Relaxed structures from a DFT study of these cases:
- an O vacancy near the interface of amorphous HfO2 on amorphous InGaZnO4
- an O vacancy with added S near the interface of amorphous HfO2 on amorphous InGaZnO4

They can include metastable forms and reference structures, such as a clean host or a free molecule. Learned potentials proposed many of the starting structures, and made any amorphous part.

A periodic cell (Ga20Hf40In20O159SZn20, charge +4), relaxed in HSE06:
260
Lattice="11 0 0 0 11 0 0 0 26.3517" pbc="T T T"
O 7.95 1.055 0.065
O 6.064 8.39 0.135
In 1.722 9.286 0.271
O 4.365 5.698 0.42
O 5.223 0.074 0.492
Ga 0.793 4.298 0.715
O 3.433 8.249 0.682
O 10.281 5.526 0.767
Zn 5.218 2.016 1.046
In 9.634 2.014 0.972
O 0.173 7.885 1.188
O 7.686 9.761 1.514
Zn 6.922 7.438 1.623
O 7.142 5.375 1.72
In 4.837 9.558 1.822
In 9.701 9.469 1.928
O 0.78 10.206 1.915
Zn 7.278 0.58 2.046
In 1.893 0.981 1.953
O 0.714 2.767 1.969
O 1.765 5.343 1.97
O 3.618 2.13 2.223
Ga 8.983 5.461 2.153
In 3.623 6.536 2.164
O 6.592 2.382 2.431
O 8.693 7.375 2.41
O 9.206 3.627 2.626
Ga 0.663 6.759 2.581
O 9.285 0.782 2.683
O 5.28 7.733 2.81
Zn 2.877 3.765 2.861
O 3.241 10.423 2.876
Zn 6.145 4.178 2.982
O 2.058 7.73 3.247
O 5.846 10.855 3.388
O 4.426 4.839 3.475
O 10.402 5.884 3.632
Ga 1.695 9.569 3.599
Zn 4.262 0.981 3.73
In 0.037 3.801 3.763
Zn 8.129 2.448 3.869
O 10.287 9.221 3.973
O 1.264 0.565 4.12
In 10.218 0.323 4.591
O 1.901 3.957 4.553
In 9.023 7.557 4.558
In 5.714 7.324 4.778
Ga 6.835 10.427 4.834
O 7.37 6.067 4.923
O 7.268 8.707 4.989
O 6.769 3.288 5.06
O 8.178 0.696 5.215
O 10.196 2.585 5.183
O 3.833 6.547 5.318
O 3.759 1.873 5.421
O 2.092 9.366 5.449
In 3.581 4.47 5.594
In 2.048 0.606 6.091
Zn 5.514 2.094 6.098
Ga 7.111 4.727 6.144
Ga 2.95 7.906 6.131
O 5.936 0.066 6.326
O 9.859 7.521 6.484
O 0.002 10.756 6.487
O 4.737 8.429 6.68
Zn 0.349 8.806 6.728
Ga 10.7 3.044 6.886
Ga 7.866 1.007 7.048
O 5.456 4.928 7.007
O 0.064 4.762 7.383
O 1.774 7.424 7.423
O 8.35 4.873 7.502
Ga 4.871 10.088 7.459
O 1.051 1.915 7.59
Ga 9.768 6.073 7.557
O 6.592 2.183 7.729
O 3.043 4.209 7.651
Zn 5.314 6.873 7.701
O 3.156 10.703 7.714
O 9.288 2.167 7.769
O 8.556 10.61 8.007
Zn 1.712 5.599 8.069
In 10.488 0.46 8.447
O 6.919 7.281 8.681
Zn 2.314 2.659 8.837
Ga 4.683 4.306 8.753
O 0.547 9.603 8.83
In 7.619 9.11 8.949
In 7.956 3.373 9
O 5.803 10.209 9.039
Ga 2.346 9.965 9.244
O 4.384 6.164 9.269
O 10.166 6.778 9.301
Zn 5.65 1.179 9.412
O 4.213 2.581 9.425
O 6.285 4.4 9.93
O 3.61 8.733 9.854
Ga 10.776 8.438 10.042
O 1.962 5.519 10.067
O 7.257 1.842 10.306
O 2.311 0.301 10.448
O 10.156 1.02 10.432
Ga 3.005 7.002 10.411
In 6.152 6.451 10.516
O 9.099 9.24 10.519
O 9.196 3.981 10.601
O 1.661 2.796 10.737
Ga 9.551 5.76 10.721
O 1.319 8.006 10.944
Ga 4.684 9.717 11.078
O 5.091 0.461 11.306
O 8.117 6.707 11.267
In 8.423 0.559 11.365
Ga 1.362 4.451 11.395
Zn 0.748 0.79 11.504
In 3.515 1.802 11.467
O 6.053 8.474 11.511
Zn 6.398 3.049 11.628
O 4.147 6.424 11.927
O 10.84 5.365 12.043
In 8.164 8.525 12.333
O 4.682 3.398 12.378
O 0.441 10.068 12.516
In 9.652 3.288 12.561
Ga 1.681 8.732 12.649
O 3.539 9.252 12.632
O 7.891 2.209 12.893
Ga 3.818 4.9 12.957
O 7.872 10.496 13.02
O 2.089 4.133 13.139
O 0.102 1.928 13.181
S 7.242 5.591 13.213
Zn 5.009 7.836 13.172
O 2.82 1.123 13.383
O 1.706 7.029 13.462
O 9.71 7.817 13.652
O 7.007 7.121 13.755
Hf 10.877 6.212 14.026
Zn 10.784 10.759 14.085
Zn 3.267 10.439 14.231
O 9.898 4.405 14.267
Hf 1.737 2.423 14.369
O 6.935 4.757 14.537
Hf 7.622 1.013 14.659
O 4.061 5.486 14.708
O 1.83 9.059 14.888
O 4.653 8.126 15.063
Zn 8.445 7.781 15.179
O 9.322 0.108 15.255
Hf 2.781 7.283 15.302
O 5.963 2.379 15.351
O 0.968 0.448 15.601
O 8.7 2.434 15.745
O 3.401 2.778 15.695
O 1.179 5.96 15.67
Hf 5.197 4.191 15.767
O 9.557 6.302 15.821
O 6.406 10.889 15.778
Hf 8.647 4.426 15.918
O 3.904 10.54 16.039
O 0.783 2.902 16.145
Hf 4.819 1.213 16.632
Hf 10.315 1.405 16.591
Hf 5.55 9.197 16.58
O 7.497 8.393 16.691
Hf 1.215 9.719 16.826
O 6.882 4.983 16.957
O 2.499 8.016 17.157
O 10.708 8.223 17.159
Hf 0.067 6.214 17.346
Hf 2.268 3.358 17.509
O 9.946 4.458 17.451
O 4.385 4.188 17.583
O 10.498 10.681 17.732
O 5.058 7.562 17.837
O 6.039 1.614 18.131
O 3.509 1.888 18.206
Hf 9.005 8.919 18.168
O 1.687 5.15 18.336
O 9.51 1.971 18.355
Hf 6.516 6.366 18.376
O 5.114 10.073 18.421
O 2.24 10.355 18.353
O 7.983 10.537 18.648
O 1.127 2.389 18.844
Hf 3.51 8.637 19.049
O 8.158 7.257 19.097
Hf 5.201 3.173 19.305
O 10.578 6.105 19.338
Hf 10.24 3.646 19.355
Hf 9.701 0.426 19.71
O 5.761 5.241 19.723
O 1.67 7.89 19.747
Hf 6.391 0.314 19.839
Hf 2.582 0.845 19.784
O 9.989 9.172 19.916
O 8.654 4.628 20.196
O 6.862 2.517 20.278
Hf 1.404 5.91 20.332
O 4.6 1.341 20.422
O 0.595 0.198 20.603
O 4.292 7.571 20.58
O 3.118 9.991 20.623
O 9.821 2.215 20.809
O 4.058 3.832 20.818
O 0.521 4.144 20.882
Hf 9.249 6.479 20.91
O 8.157 0.22 21.024
Hf 0.735 9.171 21.117
O 6.049 9.887 21.421
O 2.326 1.964 21.51
Hf 4.644 5.717 21.646
O 0.127 7.018 21.695
Hf 7.704 3.571 21.771
O 8.023 7.751 21.846
Hf 0.458 2.27 22.006
O 2.547 5.974 21.963
O 6.538 5.207 22.21
Hf 4.228 9.239 22.283
Hf 4.184 2.347 22.399
Hf 7.954 9.717 22.398
O 2.103 8.698 22.587
O 10.14 9.526 22.573
O 8.951 5.354 22.669
O 4.121 0.227 22.874
O 6.262 2.49 22.914
O 5.096 7.359 23.055
O 4.172 4.293 23.238
O 8.875 2.775 23.261
O 0.625 0.795 23.503
Hf 7.234 6.682 23.532
Hf 1.559 6.96 23.455
O 0.52 3.393 23.627
O 8.547 0.034 24.031
O 7.23 8.729 24.079
O 3.299 2.105 24.354
Hf 9.711 4.383 24.379
Hf 10.428 10.377 24.421
Hf 7.415 1.951 24.549
O 0.12 5.998 24.544
O 4.019 9.253 24.498
O 6.165 0.312 24.603
O 2.966 6.345 24.693
Hf 4.174 0.222 24.913
O 5.927 5.875 24.905
O 0.653 8.592 24.918
Hf 1.236 2.003 25.072
O 8.589 6.337 25.053
Hf 3.943 4.327 25.208
Hf 4.601 7.411 25.326
O 8.137 3.667 25.47
O 5.487 3.107 25.828
Hf 10.189 7.241 25.836
Hf 7.305 9.992 25.79
O 10.675 3.227 25.94
O 9.315 9.175 25.88
O 10.86 0.686 25.978
O 2.207 3.674 26.041
O 2.422 0.333 26.157
Zn 6.728 4.721 26.288

A periodic cell (Ga20Hf40In20O159SZn20, charge +3, net moment 1 μB), relaxed in HSE06:
260
Lattice="11 0 0 0 11 0 0 0 26.3517" pbc="T T T"
O 7.941 1.061 0.058
O 6.06 8.387 0.131
In 1.716 9.287 0.272
O 4.359 5.696 0.417
O 5.216 0.07 0.476
Ga 0.792 4.298 0.72
O 3.428 8.249 0.671
O 10.275 5.526 0.757
Zn 5.215 2.016 1.046
In 9.619 2.026 0.98
O 0.17 7.886 1.178
O 7.679 9.77 1.508
Zn 6.918 7.443 1.63
O 7.138 5.379 1.729
In 4.827 9.56 1.816
In 9.692 9.473 1.924
O 0.765 10.213 1.901
Zn 7.273 0.587 2.043
In 1.881 0.981 1.958
O 0.71 2.768 1.97
O 1.762 5.341 1.97
Ga 8.981 5.46 2.149
O 3.615 2.121 2.219
In 3.624 6.529 2.174
O 6.606 2.393 2.402
O 8.7 7.382 2.389
O 9.209 3.626 2.623
Ga 0.658 6.758 2.57
O 9.274 0.789 2.69
O 5.275 7.739 2.802
Zn 2.893 3.756 2.876
O 3.223 10.418 2.865
Zn 6.158 4.173 3.016
O 2.05 7.737 3.219
O 5.834 10.862 3.364
O 4.427 4.843 3.462
O 10.397 5.879 3.616
Ga 1.674 9.565 3.601
Zn 4.24 0.964 3.741
In 0.041 3.801 3.772
Zn 8.145 2.437 3.879
O 10.295 9.218 3.957
O 1.251 0.554 4.123
In 10.211 0.314 4.606
O 1.91 3.958 4.553
In 9.022 7.552 4.551
In 5.702 7.328 4.779
Ga 6.838 10.425 4.802
O 7.358 6.066 4.889
O 7.268 8.705 4.929
O 6.755 3.297 5.019
O 8.181 0.674 5.228
O 10.199 2.581 5.182
O 3.798 6.568 5.256
O 3.747 1.846 5.424
O 2.089 9.357 5.441
In 3.559 4.512 5.624
In 2.033 0.583 6.104
Zn 5.511 2.097 6.08
Ga 7.097 4.731 6.118
Ga 2.949 7.903 6.14
O 5.923 0.068 6.271
O 9.898 7.476 6.442
O 10.976 10.72 6.496
O 4.746 8.415 6.659
Zn 0.357 8.779 6.752
Ga 10.698 3.017 6.905
O 5.436 4.946 6.967
Ga 7.846 0.93 7.078
O 0.086 4.732 7.408
O 8.377 4.828 7.432
O 1.776 7.407 7.421
Ga 4.866 10.096 7.409
Ga 9.779 6.046 7.534
O 1.056 1.886 7.585
O 6.598 2.169 7.696
O 3.029 4.236 7.672
Zn 5.363 6.897 7.723
O 3.144 10.661 7.693
O 9.289 2.109 7.751
O 8.504 10.556 8.091
Zn 1.713 5.617 8.163
In 10.456 0.395 8.462
O 7.025 7.236 8.602
Zn 2.329 2.606 8.835
Ga 4.668 4.353 8.763
O 0.603 9.574 8.834
In 7.969 3.359 8.957
O 5.759 10.279 8.971
In 7.516 9.102 9.165
O 4.404 6.209 9.283
O 10.24 6.728 9.273
Ga 2.396 9.97 9.28
Zn 5.65 1.218 9.392
O 4.219 2.617 9.415
O 6.305 4.42 9.864
Ga 10.823 8.395 10.023
O 3.626 8.764 9.965
O 2.032 5.575 10.162
O 7.264 1.886 10.31
O 2.314 0.378 10.382
O 10.136 1.001 10.424
O 9.297 3.926 10.478
In 6.219 6.475 10.477
O 9.196 9.163 10.542
Ga 3.052 7.071 10.578
O 1.677 2.791 10.734
Ga 9.619 5.701 10.674
O 1.273 8.015 11.082
O 6.386 8.6 11.089
Ga 4.852 9.722 11.124
O 5.145 0.513 11.267
O 8.175 6.563 11.322
In 8.398 0.572 11.377
Ga 1.402 4.424 11.406
Zn 0.756 0.817 11.455
In 3.539 1.791 11.468
Zn 6.387 3.117 11.593
O 10.845 5.233 12.043
O 4.306 6.458 11.961
O 4.655 3.409 12.365
In 8.338 8.479 12.37
In 9.598 3.3 12.513
O 0.403 10.195 12.546
O 4.086 9.253 12.751
O 7.909 2.141 12.924
Ga 3.831 4.936 12.942
S 7.353 5.102 12.94
Ga 1 8.519 12.891
O 7.997 10.498 13.05
O 0.081 1.953 13.182
O 2.097 4.123 13.17
O 10.215 7.749 13.337
O 2.814 1.093 13.373
Zn 5.265 7.875 13.36
O 1.817 6.872 13.466
O 7.119 7.641 13.793
Hf 10.981 6.034 14.037
Zn 10.681 10.995 14.024
Zn 3.296 10.347 14.109
O 9.931 4.308 14.308
Hf 1.743 2.388 14.367
O 7.011 4.68 14.45
Hf 7.611 0.979 14.67
O 4.083 5.456 14.709
O 1.768 8.989 14.798
O 9.303 0.115 15.329
O 5.936 2.348 15.333
Hf 2.794 7.244 15.291
Zn 8.136 7.553 15.318
O 4.649 8.015 15.255
O 0.95 0.462 15.594
O 3.388 2.76 15.698
Hf 5.228 4.182 15.74
O 1.221 5.884 15.729
O 9.578 6.353 15.705
O 8.656 2.432 15.798
O 6.378 10.861 15.807
Hf 8.67 4.415 15.898
O 3.842 10.527 16.006
O 0.773 2.906 16.15
Hf 4.766 1.205 16.614
Hf 10.304 1.42 16.619
Hf 5.495 9.216 16.638
Hf 1.191 9.737 16.782
O 6.883 5.093 16.862
O 7.391 8.295 16.9
O 2.414 8.02 17.143
O 10.663 8.251 17.166
O 9.944 4.53 17.442
Hf 0.089 6.268 17.356
Hf 2.253 3.387 17.492
O 4.402 4.194 17.548
O 10.495 10.708 17.762
O 4.981 7.6 17.951
O 6 1.634 18.117
O 3.476 1.91 18.2
Hf 8.988 8.934 18.21
Hf 6.514 6.442 18.348
O 2.198 10.367 18.339
O 9.489 2.013 18.37
O 1.689 5.174 18.363
O 5.046 10.128 18.446
O 7.962 10.562 18.654
O 1.105 2.423 18.839
Hf 3.446 8.655 19.058
O 8.161 7.262 19.163
Hf 5.187 3.204 19.285
O 10.571 6.113 19.344
Hf 10.238 3.683 19.351
Hf 9.675 0.461 19.721
O 5.756 5.278 19.682
Hf 6.361 0.345 19.835
Hf 2.553 0.867 19.771
O 1.628 7.904 19.755
O 9.965 9.203 19.944
O 8.646 4.637 20.199
O 6.842 2.535 20.266
Hf 1.393 5.92 20.35
O 4.573 1.363 20.417
O 0.566 0.235 20.612
O 4.238 7.618 20.627
O 3.053 10.014 20.634
O 9.797 2.252 20.819
O 4.048 3.861 20.803
O 0.505 4.162 20.895
Hf 9.238 6.485 20.922
O 8.133 0.248 21.034
Hf 0.722 9.202 21.132
O 6.031 9.901 21.418
O 2.309 1.99 21.498
Hf 4.636 5.738 21.635
O 0.114 7.03 21.709
Hf 7.699 3.574 21.768
O 8.023 7.764 21.868
Hf 0.441 2.28 22.008
O 2.537 5.984 21.976
O 6.53 5.221 22.19
Hf 4.21 9.241 22.275
Hf 4.17 2.361 22.387
Hf 7.936 9.734 22.4
O 2.085 8.711 22.598
O 10.131 9.546 22.578
O 8.933 5.353 22.679
O 4.101 0.24 22.864
O 6.246 2.503 22.904
O 5.092 7.363 23.06
O 4.165 4.307 23.228
O 8.851 2.784 23.279
O 0.613 0.804 23.503
Hf 7.22 6.689 23.533
Hf 1.542 6.972 23.463
O 0.502 3.401 23.631
O 8.531 0.04 24.033
O 7.211 8.741 24.079
O 3.288 2.119 24.344
Hf 9.694 4.39 24.393
Hf 10.411 10.388 24.429
O 0.103 6.007 24.543
O 4.014 9.259 24.489
O 6.151 0.325 24.591
Hf 7.385 1.973 24.56
O 2.954 6.351 24.695
Hf 4.16 0.23 24.901
O 5.912 5.868 24.9
O 0.64 8.6 24.918
Hf 1.225 2.009 25.073
O 8.572 6.346 25.056
Hf 3.938 4.332 25.199
Hf 4.593 7.415 25.326
O 8.125 3.679 25.491
O 5.484 3.099 25.811
Hf 10.175 7.249 25.837
Hf 7.287 10.003 25.787
O 10.667 3.231 25.944
O 9.3 9.182 25.877
O 10.847 0.697 25.979
O 2.201 3.681 26.035
O 2.411 0.34 26.146
Zn 6.707 4.731 26.304

A periodic cell (Ga20Hf40In20O159SZn20, charge +2), relaxed in HSE06:
260
Lattice="11 0 0 0 11 0 0 0 26.3517" pbc="T T T"
O 7.935 1.059 0.071
O 6.082 8.381 0.108
In 1.734 9.285 0.268
O 4.356 5.717 0.426
O 5.227 0.058 0.486
Ga 0.825 4.31 0.72
O 3.459 8.265 0.668
O 10.327 5.545 0.787
Zn 5.25 2.004 1.043
In 9.604 2.061 0.978
O 0.209 7.909 1.123
O 7.678 9.773 1.513
Zn 6.974 7.446 1.595
O 7.186 5.383 1.686
In 4.865 9.546 1.834
In 1.888 1.005 1.94
In 9.707 9.487 1.886
O 0.751 10.248 1.868
O 0.743 2.8 1.976
O 1.826 5.355 1.956
Zn 7.289 0.571 2.096
O 3.644 2.124 2.204
Ga 9.008 5.472 2.19
In 3.648 6.592 2.203
O 8.781 7.415 2.302
O 6.613 2.374 2.433
Ga 0.677 6.758 2.496
O 9.238 3.632 2.631
O 9.269 0.814 2.697
O 5.371 7.725 2.779
O 3.217 10.427 2.81
Zn 2.947 3.765 2.852
Zn 6.238 4.187 2.976
O 2.014 7.807 3.128
O 4.507 4.875 3.439
O 5.861 10.803 3.418
O 10.463 5.892 3.596
Ga 1.652 9.601 3.566
Zn 4.255 0.913 3.708
In 0.103 3.817 3.787
Zn 8.179 2.438 3.902
O 10.319 9.24 3.935
O 1.212 0.602 4.09
O 1.996 4.005 4.539
In 9.112 7.557 4.511
In 10.192 0.317 4.611
O 7.66 5.956 4.552
In 5.825 7.166 4.751
O 3.729 6.862 4.938
Ga 6.834 10.346 4.877
O 7.297 8.622 5.007
O 6.775 3.297 5.051
O 10.172 2.613 5.169
O 8.171 0.639 5.253
O 3.77 1.674 5.398
O 2.107 9.468 5.403
In 3.652 4.845 5.461
Ga 7.264 4.819 5.957
In 2.026 0.607 6.066
Zn 5.464 2.134 6.052
Ga 3.026 8.051 6.1
O 5.998 0.041 6.382
O 5.655 5.65 6.358
O 9.908 7.485 6.451
O 10.944 10.717 6.508
Zn 0.376 8.793 6.726
O 4.728 8.492 6.801
Ga 10.633 3.018 6.908
Ga 7.756 0.925 7.099
O 0.103 4.732 7.332
O 1.798 7.455 7.296
O 3.302 4.485 7.45
O 8.365 4.875 7.43
Ga 9.811 6.05 7.541
Ga 4.839 10.172 7.524
O 0.991 1.889 7.558
O 6.515 2.221 7.693
O 3.114 10.77 7.718
O 9.23 2.112 7.768
Zn 5.498 6.986 7.797
Zn 1.755 5.631 7.958
O 8.466 10.566 8.119
In 10.406 0.377 8.482
O 0.648 9.583 8.845
O 6.98 7.331 8.947
In 7.89 3.359 8.978
Ga 4.363 4.452 8.984
Zn 2.063 2.223 9.064
O 5.657 10.511 9.121
O 4.48 6.317 9.321
O 10.242 6.684 9.279
In 7.546 9.197 9.297
Ga 2.413 10.041 9.294
Zn 5.56 1.504 9.38
O 3.918 2.705 9.466
O 6.141 4.367 9.649
O 2.113 5.702 9.89
Ga 10.951 8.3 9.99
O 3.732 8.978 10
O 2.244 0.533 10.316
O 7.336 1.77 10.287
Ga 3.173 7.22 10.442
O 10.118 0.934 10.506
O 9.173 3.957 10.512
In 6.283 6.213 10.65
O 9.386 9.083 10.581
Ga 9.604 5.711 10.74
O 1.29 2.829 10.812
O 1.435 8.018 11.048
Ga 5.012 10.141 11.083
Ga 1.584 4.566 11.222
O 6.852 9.627 11.252
In 8.352 0.269 11.366
O 5.066 1.041 11.407
In 3.292 2.091 11.546
O 8.176 6.559 11.451
Zn 0.716 0.605 11.56
Zn 6.432 2.418 11.929
O 3.337 4.235 11.855
O 0.013 5.299 11.869
O 4.519 6.876 11.895
In 9.771 2.995 12.267
In 8.627 8.382 12.461
O 4.319 9.637 12.721
O 0.742 10.107 12.746
S 6.077 4.447 12.9
Ga 1.151 8.353 12.915
O 8.002 1.864 12.957
Ga 3.721 5.567 13.014
O 8.627 10.395 13.248
O 10.963 1.671 13.304
O 10.472 7.555 13.302
O 2.827 1.236 13.374
O 2.144 6.723 13.398
Zn 5.383 8.219 13.363
O 1.373 4.069 13.702
O 7.178 7.823 13.782
O 9.572 4.314 13.921
Hf 0.105 5.677 13.96
Zn 10.503 10.765 14.018
Zn 3.21 10.43 14.082
O 6.796 4.636 14.36
Hf 1.576 2.303 14.486
Hf 7.738 0.841 14.771
O 3.953 5.463 14.85
O 1.817 8.86 14.832
O 4.679 8.018 15.212
Zn 8.103 7.437 15.308
O 5.93 2.275 15.359
Hf 2.836 7.216 15.437
O 9.543 6.193 15.598
O 9.293 10.932 15.614
O 0.931 0.38 15.679
O 8.735 2.356 15.748
Hf 5.146 4.107 15.716
Hf 8.54 4.342 15.682
O 1.185 5.947 15.749
O 3.341 2.675 15.765
O 6.388 10.788 15.815
O 3.831 10.499 15.986
O 0.687 2.875 16.28
Hf 4.751 1.153 16.633
Hf 5.499 9.169 16.641
Hf 10.305 1.33 16.715
O 6.84 5.051 16.763
Hf 1.187 9.68 16.832
O 7.393 8.217 16.901
O 10.628 8.169 17.15
O 2.5 8.05 17.232
Hf 10.921 6.148 17.281
O 9.736 4.464 17.392
Hf 2.242 3.324 17.536
O 4.385 4.156 17.567
O 10.533 10.629 17.895
O 4.998 7.553 17.955
O 6.003 1.589 18.136
Hf 8.984 8.901 18.212
O 3.489 1.876 18.255
O 1.593 5.104 18.331
Hf 6.526 6.376 18.296
O 9.442 1.945 18.413
O 5.038 10.098 18.444
O 2.202 10.353 18.369
O 7.953 10.517 18.686
O 1.09 2.343 18.887
Hf 3.47 8.648 19.085
O 8.144 7.218 19.152
Hf 5.185 3.168 19.287
Hf 10.186 3.652 19.321
O 10.53 6.079 19.309
O 5.769 5.239 19.661
Hf 9.671 0.414 19.774
Hf 2.548 0.837 19.804
O 1.633 7.888 19.772
Hf 6.361 0.324 19.852
O 9.93 9.122 19.986
O 8.629 4.612 20.201
O 6.843 2.504 20.279
Hf 1.356 5.903 20.304
O 4.579 1.334 20.448
O 4.25 7.59 20.643
O 0.556 0.193 20.66
O 3.066 9.992 20.661
O 9.781 2.235 20.828
O 4.056 3.838 20.807
O 0.469 4.148 20.869
Hf 9.218 6.471 20.902
O 8.119 0.23 21.066
Hf 0.706 9.157 21.144
O 6.027 9.873 21.433
O 2.307 1.982 21.518
Hf 4.63 5.715 21.625
O 0.096 7.001 21.692
Hf 7.695 3.553 21.771
O 2.516 5.944 21.938
O 8.005 7.738 21.868
Hf 0.435 2.287 21.996
O 6.523 5.204 22.184
Hf 4.213 9.221 22.293
Hf 4.173 2.346 22.396
Hf 7.936 9.704 22.414
O 2.08 8.673 22.603
O 10.118 9.523 22.598
O 8.923 5.339 22.677
O 4.1 0.224 22.878
O 6.248 2.494 22.919
O 5.095 7.346 23.071
O 4.162 4.299 23.231
O 8.856 2.772 23.28
Hf 1.548 6.929 23.44
O 0.605 0.81 23.504
Hf 7.215 6.668 23.531
O 0.505 3.408 23.621
O 8.529 0.032 24.044
O 7.222 8.722 24.086
O 3.3 2.109 24.351
Hf 9.702 4.381 24.384
Hf 10.418 10.389 24.435
O 0.097 6.004 24.537
O 4.009 9.248 24.497
O 6.15 0.316 24.596
Hf 7.398 1.953 24.564
O 2.959 6.341 24.683
Hf 4.16 0.221 24.909
O 5.904 5.838 24.896
O 0.634 8.606 24.91
Hf 1.228 2.014 25.068
O 8.568 6.318 25.063
Hf 3.964 4.336 25.207
Hf 4.597 7.406 25.337
O 8.16 3.647 25.508
O 5.507 3.098 25.818
Hf 10.174 7.248 25.833
Hf 7.288 10.004 25.794
O 10.69 3.248 25.948
O 9.301 9.187 25.886
O 10.835 0.72 25.976
O 2.222 3.68 26.027
O 2.406 0.345 26.136
Zn 6.75 4.73 26.28
